Relaxed structures from a DFT study of interstitial H near the interface of amorphous ZrO2 on amorphous Al2O3

They can include metastable forms and reference structures, such as a clean host or a free molecule. Learned potentials proposed many of the starting structures, and made any amorphous part.

A periodic cell (Al52HO158Zr40, charge +1), relaxed in r2SCAN:
251
Lattice="11 0 0 0 11 0 0 0 23.5601" pbc="T T T"
O 0.691 4.497 0.138
Al 3.278 7.122 0.076
Zr 0.011 6.547 0.156
Zr 4.612 2.242 0.419
Zr 1.105 9.452 0.376
O 9.596 3.081 0.515
O 7.062 7.233 0.523
O 2.303 0.138 0.576
O 3.719 5.397 0.552
Zr 8.116 1.777 0.819
Zr 4.476 9.97 1.039
O 10.086 8.277 1.051
Zr 8.026 8.893 1.066
O 1.651 7.538 1.28
O 4.366 7.761 1.414
O 8.581 10.923 1.444
O 7.432 4.969 1.585
O 0.839 1.923 1.665
O 6.303 9.798 1.769
Zr 5.346 5.782 1.87
O 4.337 1.063 1.994
O 4.997 3.662 2.005
Zr 10.996 3.786 2.149
O 10.204 5.851 2.117
O 0.767 9.789 2.399
O 6.963 1.609 2.611
O 3.338 9.859 2.717
Zr 2.087 0.585 2.759
O 1.618 4.305 3.059
Zr 10.641 8.039 3.055
O 8.5 8.919 3.122
Zr 2.959 7.918 3.239
Zr 8.296 5.333 3.374
O 3.934 6.137 3.371
O 6.654 6.688 3.389
Zr 7.438 10.767 3.439
Zr 5.18 2.384 3.586
O 9.491 3.584 3.569
O 1.245 7.036 3.922
O 3.292 1.601 4.113
O 9.068 0.73 4.229
O 6.955 3.932 4.229
O 9.387 6.947 4.408
O 0.986 0.736 4.473
O 6.067 9.562 4.475
Zr 2.652 4.989 4.588
O 4.408 3.914 4.707
Zr 7.46 7.931 4.89
Zr 8.358 2.51 5.034
O 10.917 8.958 4.97
O 6.473 1.465 5.183
O 3.43 8.383 5.157
Zr 10.426 10.825 5.524
O 1.806 3.399 5.644
O 8.492 9.649 5.651
O 7.503 5.997 5.758
Zr 2.343 1.417 5.97
Zr 5.824 4.753 5.997
Zr 10.9 7.14 6.062
Zr 4.772 9.46 6.126
O 1.596 5.912 6.167
O 4.159 0.425 6.276
O 10.055 1.996 6.29
O 10.175 5.164 6.288
O 4.169 5.928 6.458
O 7.681 3.47 6.73
O 6.508 8.331 6.706
O 1.316 10.866 6.793
O 4.844 3.272 7.215
Zr 0.723 4.128 7.202
Zr 5.776 1.446 7.388
O 1.103 8.091 7.457
O 7.813 0.842 7.632
Zr 8.484 5.251 7.558
Zr 7.831 9.749 7.563
O 9.942 10.471 7.595
Zr 2.881 6.901 7.658
O 9.406 7.305 7.675
O 1.552 2.338 7.922
O 5.827 10.399 7.925
O 6.41 5.317 8.026
O 3.758 8.753 7.964
Zr 9.59 1.635 8.26
O 9.995 3.756 8.447
Zr 0.76 9.868 8.457
O 1.527 5.474 8.552
O 3.955 1.016 8.864
Zr 5.085 4.214 9.061
O 6.169 2.399 9.231
H 6.114 7.867 9.193
O 0.039 0.758 9.537
O 4.078 6.085 9.456
O 8.367 9.263 9.481
Zr 4.285 10.091 9.488
O 8.586 5.604 9.596
Zr 2.241 1.801 9.785
O 3.19 3.664 9.8
Zr 9.5 7.449 9.904
O 2.199 10.415 9.854
O 5.806 8.369 9.963
O 8.953 2.165 10.147
O 0.068 8.738 10.073
O 2.272 7.422 10.393
Zr 2.062 5.341 10.496
O 0.801 3.7 10.644
Zr 9.594 4.065 10.637
O 5.846 10.868 10.689
Zr 5.663 1.854 11.121
O 5.59 4.016 11.096
O 10.681 6.068 11.094
Zr 4.395 7.23 11.17
Zr 7.389 9.679 11.237
O 3.739 1.577 11.442
O 3.798 9.124 11.419
Zr 10.228 0.888 11.478
O 8.467 7.864 11.596
Zr 1.58 8.996 11.599
O 1.311 1.453 11.772
O 8.236 0.36 11.946
O 8.242 4.462 12.149
O 3.25 5.877 12.225
O 6.176 6.574 12.19
O 10.19 2.751 12.302
Al 6.52 4.831 12.289
O 10.947 10.119 12.309
Al 0.901 3.191 12.387
Al 2.769 1.234 12.918
Al 10.796 6.298 12.88
O 6.488 2.099 12.955
O 1.15 7.479 13.045
Al 7.566 7.349 13.12
O 0.722 4.807 13.206
O 6.979 9.111 13.163
O 2.134 10.463 13.376
O 2.247 2.909 13.549
Al 8.125 1.359 13.554
O 9.123 6.321 13.677
O 4.258 0.645 13.837
Al 2.745 6.583 13.83
O 9.826 0.755 13.863
O 6.626 4.644 14.048
O 3.585 8.181 14.088
Al 0.328 10.681 14.075
Al 8.412 4.568 14.151
Al 5.631 1.529 14.436
Al 3.596 10.009 14.425
O 8.651 2.837 14.48
O 7.044 0.462 14.732
O 4.387 5.873 14.662
Al 6.863 9.691 14.848
Al 1.548 4.075 14.859
O 6.789 7.326 14.895
O 0.868 1.196 15.073
Al 10.233 2.128 15.105
Al 4.923 7.539 15.18
Al 5.407 4.629 15.311
O 1.956 5.82 15.269
O 5.187 9.486 15.423
O 10.821 9.637 15.399
O 10.843 3.835 15.482
O 5.222 2.842 15.552
O 8.234 9.173 15.831
O 3.035 10.75 15.946
O 8.427 5.215 15.965
Al 8.207 7.305 16.092
Al 2.193 1.309 16.235
O 2.397 3.17 16.18
O 9.984 7.075 16.381
O 9.638 1.217 16.507
Al 10.24 5.183 16.612
Al 9.321 10.415 16.55
Al 0.059 8.45 16.688
O 4.327 7.375 16.846
Al 2.249 6.236 17.012
O 5.849 4.89 17.065
Al 4.337 10.291 17.169
O 5.26 0.748 17.348
Al 5.489 2.419 17.321
O 1.627 7.909 17.341
O 7.236 2.841 17.529
Al 7.639 4.647 17.504
O 0.705 5.49 17.549
O 7.354 7.157 17.674
Al 8.499 1.65 17.752
O 10.344 9.686 17.818
O 8.016 10.968 17.812
O 2.461 1.521 17.943
Al 2.52 3.366 17.974
Al 5.613 7.63 18.003
O 9.558 4.354 18.098
O 3.184 5.167 18.084
O 5.551 9.36 18.195
O 2.978 10.058 18.398
O 4.391 3.15 18.59
Al 4.896 4.974 18.641
Al 2.13 8.646 18.879
Al 6.913 10.207 18.914
O 1.14 3.529 19.139
Al 0.126 5.036 19.225
O 7.591 5.099 19.248
O 9.105 2.046 19.33
O 5.308 6.585 19.364
Al 10.676 10.361 19.426
Al 2.662 0.487 19.455
Al 7.996 6.931 19.46
O 9.729 6.822 19.654
O 7.66 8.812 19.715
O 0.835 0.616 19.752
Al 8.787 3.823 19.777
O 0.672 8.97 19.84
O 1.113 6.222 20.171
O 3.04 7.902 20.164
O 6.676 0.409 20.271
Al 0.967 2.292 20.392
O 2.722 1.986 20.477
O 5.32 4.425 20.452
Al 3.95 3.2 20.581
Al 10.995 7.534 20.597
O 9.424 10.769 20.573
Al 8.235 1.266 20.723
O 10.228 4.229 20.738
O 3.725 10.618 20.766
Al 2.677 6.295 21.006
O 7.813 3.032 21.068
Al 5.691 6.07 21.183
O 7.255 6.925 21.196
O 2.959 4.513 21.349
Al 5.252 0.271 21.446
Al 7.226 8.664 21.421
Al 3.942 8.864 21.386
O 5.04 2.211 21.599
O 5.643 9.347 21.707
Al 6.349 3.451 21.85
O 4.301 6.942 21.946
O 0.408 2.394 22.097
O 0.038 8.056 22.301
Al 9.498 10.606 22.323
O 8.427 0.986 22.498
Al 10.308 3.839 22.545
O 6.331 5.056 22.611
O 8.377 9.271 22.608
O 1.927 6.341 22.661
O 9.381 5.491 22.944
O 3.085 8.914 23.044
Al 2.46 4.535 23.116
O 0.03 10.943 23.082
O 5.086 0.343 23.228
O 2.727 2.763 23.441
Al 1.239 1.517 23.487
O 6.56 2.691 23.513
Al 7.711 5.698 23.506

A periodic cell (Al52HO158Zr40, charge +1), relaxed in r2SCAN:
251
Lattice="11 0 0 0 11 0 0 0 23.5601" pbc="T T T"
Al 3.316 7.108 0.032
O 0.736 4.479 0.106
Zr 0.06 6.525 0.115
Zr 4.638 2.252 0.415
Zr 1.154 9.445 0.35
O 2.36 0.137 0.545
O 9.644 3.076 0.489
O 3.747 5.383 0.521
O 7.141 7.23 0.509
Zr 8.149 1.816 0.801
Zr 4.523 9.965 0.974
O 10.131 8.226 1.074
Zr 8.105 8.86 1.1
O 1.692 7.542 1.212
O 4.427 7.741 1.36
O 7.501 4.937 1.534
O 8.606 10.948 1.453
O 0.875 1.888 1.638
O 6.338 9.765 1.748
Zr 5.398 5.746 1.832
O 4.412 1.076 1.995
O 5.046 3.668 1.98
Zr 0.045 3.753 2.145
O 10.309 5.798 2.084
O 0.824 9.779 2.365
O 3.403 9.869 2.648
Zr 2.109 0.557 2.735
O 7.069 1.7 2.651
Zr 10.821 7.893 3.03
O 1.658 4.228 3.077
Zr 3.127 7.904 3.174
O 8.543 8.975 3.182
Zr 8.336 5.293 3.33
O 6.747 6.677 3.333
Zr 7.447 10.807 3.332
O 4.065 6.11 3.366
O 9.507 3.506 3.544
Zr 5.176 2.412 3.603
O 1.485 6.904 3.727
O 3.284 1.589 4.104
O 6.984 3.98 4.249
O 9.456 6.875 4.315
O 0.963 0.753 4.462
O 8.94 0.529 4.581
Zr 2.599 5.097 4.592
O 6.257 9.683 4.562
O 4.38 3.933 4.672
Zr 7.487 7.936 4.862
O 0.156 8.849 4.862
Zr 8.345 2.504 5.086
O 3.571 8.423 5.067
O 6.386 1.577 5.204
Zr 10.577 10.639 5.5
O 1.832 3.472 5.675
O 7.45 6.056 5.818
Zr 2.347 1.47 5.959
Zr 5.745 4.785 5.97
O 8.938 8.947 6.001
O 1.385 6.013 6.126
Zr 10.578 7.223 6.208
Zr 4.784 9.482 6.194
O 4.146 0.453 6.291
O 10.077 2.298 6.34
O 9.996 5.205 6.3
O 4.005 5.918 6.415
O 7.567 3.473 6.739
O 6.505 8.405 6.683
O 1.356 10.863 6.766
Zr 0.584 4.151 7.127
O 4.765 3.282 7.176
Zr 5.768 1.48 7.365
O 7.845 0.857 7.503
O 0.944 8.146 7.496
Zr 8.336 5.213 7.601
Zr 2.725 6.919 7.644
Zr 7.855 9.749 7.599
O 9.979 10.579 7.555
O 1.427 2.366 7.934
O 9.366 7.118 7.95
O 3.686 8.786 7.942
O 6.297 5.334 8.015
O 5.837 10.444 7.96
Zr 9.604 1.671 8.228
O 9.864 3.897 8.542
O 1.457 5.447 8.517
Zr 0.79 9.938 8.491
O 3.913 1.046 8.874
Zr 4.962 4.199 9.018
O 6.138 2.443 9.202
O 3.996 6.08 9.396
O 0.023 0.761 9.548
O 8.383 9.357 9.487
Zr 4.298 10.091 9.525
Zr 2.195 1.804 9.781
O 3.119 3.679 9.803
O 8.282 5.588 9.771
O 2.2 10.456 9.876
Zr 9.538 7.533 9.984
O 8.922 2.135 10.115
O 5.779 8.504 10.14
O 0.033 8.824 10.102
H 7.435 5.803 10.18
O 2.211 7.451 10.281
Zr 2.027 5.378 10.476
O 0.749 3.728 10.669
Zr 9.559 3.982 10.707
O 5.793 10.976 10.705
Zr 4.451 7.268 11.043
Zr 5.607 1.921 11.111
O 5.561 4.082 11.054
O 10.604 6.081 11.082
Zr 7.234 9.636 11.203
Zr 10.174 0.808 11.484
O 3.691 1.649 11.456
O 3.686 9.116 11.453
O 8.421 7.875 11.604
Zr 1.58 8.977 11.626
O 1.267 1.444 11.781
O 8.193 0.345 11.954
O 8.188 4.429 12.189
O 3.223 5.941 12.18
O 6.178 6.536 12.167
O 10.14 2.704 12.284
Al 6.453 4.789 12.347
O 10.937 10.099 12.341
Al 0.861 3.172 12.385
Al 2.735 1.24 12.918
O 6.454 2.153 12.945
Al 10.752 6.287 12.886
O 1.115 7.458 13.023
Al 7.521 7.348 13.127
O 0.642 4.785 13.205
O 6.917 9.102 13.165
O 2.112 10.473 13.398
Al 8.103 1.358 13.531
O 2.209 2.916 13.55
O 9.082 6.321 13.675
O 4.241 0.654 13.82
Al 2.754 6.59 13.805
O 9.807 0.748 13.87
O 6.595 4.634 14.096
O 3.544 8.195 14.139
Al 0.316 10.685 14.088
Al 8.383 4.561 14.171
Al 5.606 1.551 14.415
Al 3.58 10.021 14.43
O 8.634 2.83 14.48
O 7.01 0.479 14.713
O 4.373 5.876 14.655
Al 6.845 9.709 14.839
Al 1.518 4.078 14.852
O 6.767 7.316 14.901
O 0.852 1.199 15.085
Al 10.211 2.12 15.111
O 1.943 5.82 15.241
Al 4.904 7.546 15.186
Al 5.37 4.628 15.343
O 5.178 9.496 15.441
O 10.813 9.636 15.407
O 10.823 3.826 15.491
O 5.195 2.83 15.575
O 8.22 9.177 15.812
O 8.421 5.212 15.97
O 3.051 10.782 15.95
Al 8.197 7.309 16.083
Al 2.187 1.324 16.231
O 2.385 3.183 16.171
O 9.976 7.073 16.371
O 9.628 1.207 16.51
Al 9.316 10.405 16.548
Al 10.235 5.183 16.609
Al 0.054 8.443 16.687
O 4.325 7.361 16.852
Al 2.252 6.236 16.986
O 5.849 4.895 17.076
Al 4.35 10.292 17.168
Al 5.492 2.404 17.337
O 1.628 7.906 17.325
O 5.279 0.735 17.42
O 7.235 2.841 17.537
Al 7.64 4.648 17.51
O 0.71 5.489 17.532
O 7.361 7.161 17.674
Al 8.493 1.64 17.755
O 10.333 9.67 17.821
O 8.014 10.957 17.811
O 2.478 1.532 17.935
Al 2.526 3.374 17.962
Al 5.618 7.621 18.001
O 9.567 4.353 18.098
O 3.189 5.17 18.069
O 5.551 9.345 18.203
O 2.982 10.056 18.382
O 4.392 3.155 18.594
Al 4.897 4.976 18.642
Al 2.142 8.64 18.86
Al 6.91 10.204 18.915
O 1.154 3.528 19.127
Al 0.139 5.033 19.21
O 9.118 2.04 19.324
O 7.609 5.106 19.253
Al 2.68 0.484 19.438
O 5.322 6.58 19.366
Al 10.688 10.356 19.418
Al 8.011 6.94 19.458
O 9.743 6.829 19.644
O 0.85 0.611 19.728
O 7.665 8.814 19.727
Al 8.805 3.821 19.77
O 0.692 8.97 19.828
O 1.129 6.223 20.146
O 3.063 7.899 20.139
O 6.7 0.407 20.274
Al 0.985 2.283 20.371
O 5.346 4.419 20.445
O 2.738 1.973 20.471
Al 3.97 3.187 20.559
Al 0.014 7.535 20.581
O 9.444 10.762 20.574
Al 8.259 1.263 20.722
O 10.253 4.222 20.721
O 3.761 10.614 20.743
Al 2.7 6.289 20.968
O 7.836 3.032 21.065
Al 5.719 6.065 21.17
O 7.284 6.923 21.206
O 2.981 4.506 21.312
Al 5.277 0.279 21.433
Al 7.254 8.665 21.442
Al 3.975 8.86 21.355
O 5.061 2.21 21.582
O 5.667 9.345 21.725
Al 6.365 3.453 21.832
O 4.327 6.937 21.92
O 0.434 2.379 22.075
O 0.058 8.055 22.286
Al 9.526 10.607 22.323
O 8.46 0.99 22.496
Al 10.35 3.829 22.522
O 6.35 5.057 22.606
O 1.96 6.332 22.622
O 8.407 9.275 22.635
O 9.425 5.482 22.91
O 3.124 8.911 23.012
Al 2.492 4.524 23.081
O 0.064 10.936 23.072
O 5.137 0.362 23.214
O 2.757 2.754 23.415
Al 1.276 1.505 23.458
O 6.584 2.694 23.496
Al 7.757 5.697 23.463

A periodic cell (Al52HO158Zr40, net moment 1 μB), relaxed in r2SCAN:
251
Lattice="11 0 0 0 11 0 0 0 23.5601" pbc="T T T"
Al 7.748 5.634 0.034
O 0.713 4.495 0.089
Al 3.315 7.114 0.073
Zr 0.04 6.542 0.158
Zr 4.615 2.24 0.433
O 9.611 3.089 0.441
Zr 1.115 9.447 0.367
O 3.748 5.392 0.538
O 7.097 7.193 0.549
O 2.313 0.133 0.558
Zr 8.13 1.821 0.844
O 10.099 8.276 1.046
Zr 4.471 9.971 1.029
Zr 8.04 8.856 1.07
O 1.68 7.546 1.264
O 4.386 7.758 1.418
O 8.564 10.944 1.438
O 0.84 1.912 1.631
O 7.425 4.901 1.641
O 6.307 9.774 1.74
Zr 5.392 5.761 1.91
O 4.359 1.052 1.998
O 4.966 3.651 2
Zr 10.963 3.785 2.097
O 10.291 5.871 2.115
O 0.761 9.784 2.381
O 6.974 1.653 2.634
Zr 2.05 0.575 2.748
O 3.329 9.863 2.697
O 1.59 4.257 3.055
Zr 10.65 7.994 3.05
O 8.506 8.93 3.13
Zr 2.981 7.912 3.217
O 9.431 3.398 3.371
O 3.93 6.127 3.38
O 6.635 6.692 3.398
Zr 7.409 10.79 3.364
Zr 8.318 5.272 3.525
Zr 5.144 2.411 3.61
O 1.287 6.99 3.888
O 3.252 1.589 4.101
O 6.789 3.915 4.222
O 8.992 0.643 4.325
O 9.407 6.948 4.431
O 0.942 0.737 4.462
O 6.113 9.625 4.496
Zr 2.56 5.027 4.556
O 4.293 3.917 4.715
Zr 7.441 7.942 4.87
O 10.991 8.941 4.948
Zr 8.309 2.545 4.985
O 3.445 8.412 5.129
O 6.389 1.504 5.208
Zr 10.416 10.78 5.531
O 1.746 3.426 5.651
O 7.496 5.96 5.722
O 8.611 9.443 5.777
Zr 2.312 1.45 5.942
Zr 5.736 4.761 5.964
Zr 10.854 7.156 6.1
Zr 4.753 9.474 6.141
O 1.539 5.949 6.191
O 4.116 0.443 6.299
O 10.042 2.051 6.309
O 10.143 5.154 6.261
O 4.121 5.949 6.487
O 7.611 3.441 6.734
O 6.465 8.326 6.672
O 1.317 10.883 6.779
O 4.783 3.279 7.186
Zr 0.687 4.139 7.216
Zr 5.766 1.461 7.355
Zr 8.426 5.188 7.486
O 1.054 8.118 7.49
O 7.802 0.809 7.6
Zr 7.792 9.712 7.591
O 9.955 10.499 7.614
Zr 2.844 6.924 7.695
O 9.416 7.194 7.783
O 1.539 2.36 7.942
O 5.809 10.409 7.922
O 6.386 5.319 8.003
O 3.721 8.787 7.974
Zr 9.56 1.62 8.229
O 9.928 3.838 8.493
Zr 0.802 9.921 8.452
O 1.514 5.468 8.568
O 3.98 1.047 8.916
Zr 5.027 4.219 9.007
O 6.171 2.453 9.186
O 4.064 6.085 9.431
O 0.036 0.773 9.54
O 8.417 9.309 9.492
Zr 4.324 10.087 9.528
O 8.377 5.582 9.669
Zr 2.238 1.792 9.794
O 3.179 3.675 9.826
Zr 9.563 7.531 9.902
O 2.216 10.454 9.862
H 7.489 5.772 9.995
O 8.926 2.149 10.13
O 5.807 8.498 10.147
O 0.077 8.787 10.087
O 2.278 7.443 10.323
Zr 2.083 5.358 10.513
O 0.792 3.708 10.66
Zr 9.598 3.979 10.682
O 5.857 10.97 10.686
O 5.613 4.079 11.044
Zr 5.625 1.913 11.074
O 10.636 6.07 11.051
Zr 4.479 7.286 11.078
Zr 7.289 9.616 11.19
Zr 10.207 0.811 11.47
O 3.716 1.63 11.472
O 3.717 9.144 11.469
O 8.465 7.836 11.57
Zr 1.607 8.983 11.61
O 1.293 1.435 11.791
O 8.24 0.327 11.947
O 8.229 4.449 12.162
O 3.267 5.923 12.205
O 6.202 6.545 12.184
O 10.17 2.709 12.278
Al 6.495 4.801 12.327
O 10.958 10.097 12.333
Al 0.888 3.165 12.382
Al 10.778 6.288 12.848
Al 2.756 1.232 12.929
O 6.479 2.13 12.918
O 1.142 7.455 13.014
Al 7.573 7.341 13.11
O 0.683 4.79 13.185
O 6.986 9.093 13.16
O 2.13 10.468 13.408
Al 8.126 1.348 13.514
O 2.231 2.913 13.554
O 9.12 6.316 13.67
O 4.257 0.65 13.834
Al 2.768 6.589 13.809
O 9.828 0.746 13.874
O 6.623 4.624 14.077
O 3.567 8.189 14.134
Al 0.332 10.68 14.084
Al 8.412 4.562 14.159
Al 5.634 1.548 14.395
Al 3.601 10.015 14.433
O 8.653 2.828 14.463
O 7.034 0.474 14.702
O 4.395 5.871 14.662
Al 6.871 9.702 14.829
Al 1.539 4.079 14.85
O 6.793 7.315 14.896
O 0.87 1.198 15.083
Al 10.229 2.121 15.103
O 1.959 5.822 15.245
Al 4.928 7.541 15.182
Al 5.399 4.622 15.33
O 5.202 9.492 15.426
O 10.828 9.639 15.413
O 10.838 3.834 15.477
O 5.222 2.824 15.563
O 8.236 9.182 15.822
O 8.435 5.211 15.961
O 3.064 10.775 15.955
Al 8.206 7.316 16.086
Al 2.201 1.321 16.233
O 2.396 3.181 16.175
O 9.983 7.079 16.38
O 9.65 1.22 16.513
Al 10.244 5.185 16.606
Al 9.328 10.418 16.552
Al 0.06 8.45 16.7
O 4.329 7.369 16.846
Al 2.263 6.24 16.992
O 5.858 4.892 17.068
Al 4.353 10.293 17.178
Al 5.503 2.405 17.333
O 1.632 7.909 17.339
O 5.287 0.735 17.429
O 7.247 2.843 17.529
Al 7.649 4.65 17.502
O 0.716 5.494 17.534
O 7.36 7.161 17.669
Al 8.513 1.655 17.757
O 10.341 9.684 17.828
O 8.021 10.977 17.802
O 2.484 1.53 17.938
Al 2.534 3.373 17.97
Al 5.616 7.621 18.003
O 9.568 4.355 18.09
O 3.195 5.167 18.067
O 5.556 9.347 18.197
O 2.984 10.056 18.39
O 4.405 3.157 18.59
Al 4.905 4.974 18.646
Al 2.141 8.643 18.878
Al 6.907 10.227 18.901
O 1.149 3.532 19.127
Al 0.141 5.045 19.215
O 7.607 5.11 19.241
O 9.123 2.05 19.332
Al 2.684 0.486 19.447
O 5.308 6.579 19.36
Al 8.017 6.949 19.448
Al 10.683 10.361 19.437
O 9.752 6.834 19.637
O 0.854 0.613 19.731
O 7.691 8.842 19.693
Al 8.797 3.831 19.772
O 0.685 8.972 19.839
O 1.135 6.228 20.159
O 3.058 7.907 20.16
O 6.694 0.419 20.268
Al 0.988 2.285 20.372
O 2.741 1.987 20.463
O 5.341 4.426 20.457
Al 3.971 3.2 20.582
Al 0.014 7.535 20.599
O 9.442 10.783 20.591
Al 8.251 1.274 20.733
O 10.238 4.256 20.719
O 3.744 10.621 20.754
Al 2.702 6.3 21.002
O 7.828 3.038 21.062
Al 5.729 6.07 21.189
O 7.267 6.952 21.156
O 2.975 4.515 21.332
Al 5.268 0.278 21.444
Al 7.251 8.684 21.399
Al 3.967 8.865 21.381
O 5.061 2.211 21.59
O 5.665 9.357 21.687
Al 6.369 3.452 21.857
O 4.332 6.944 21.936
O 0.422 2.39 22.064
O 0.06 8.059 22.298
Al 9.493 10.623 22.347
O 8.422 0.999 22.51
Al 10.336 3.852 22.509
O 6.395 5.06 22.602
O 8.384 9.272 22.613
O 1.958 6.35 22.652
O 9.4 5.498 22.954
O 3.115 8.912 23.035
Al 2.488 4.537 23.107
O 0.038 10.947 23.078
O 5.086 0.342 23.22
O 2.739 2.757 23.417
Al 1.248 1.514 23.464
O 6.563 2.689 23.517
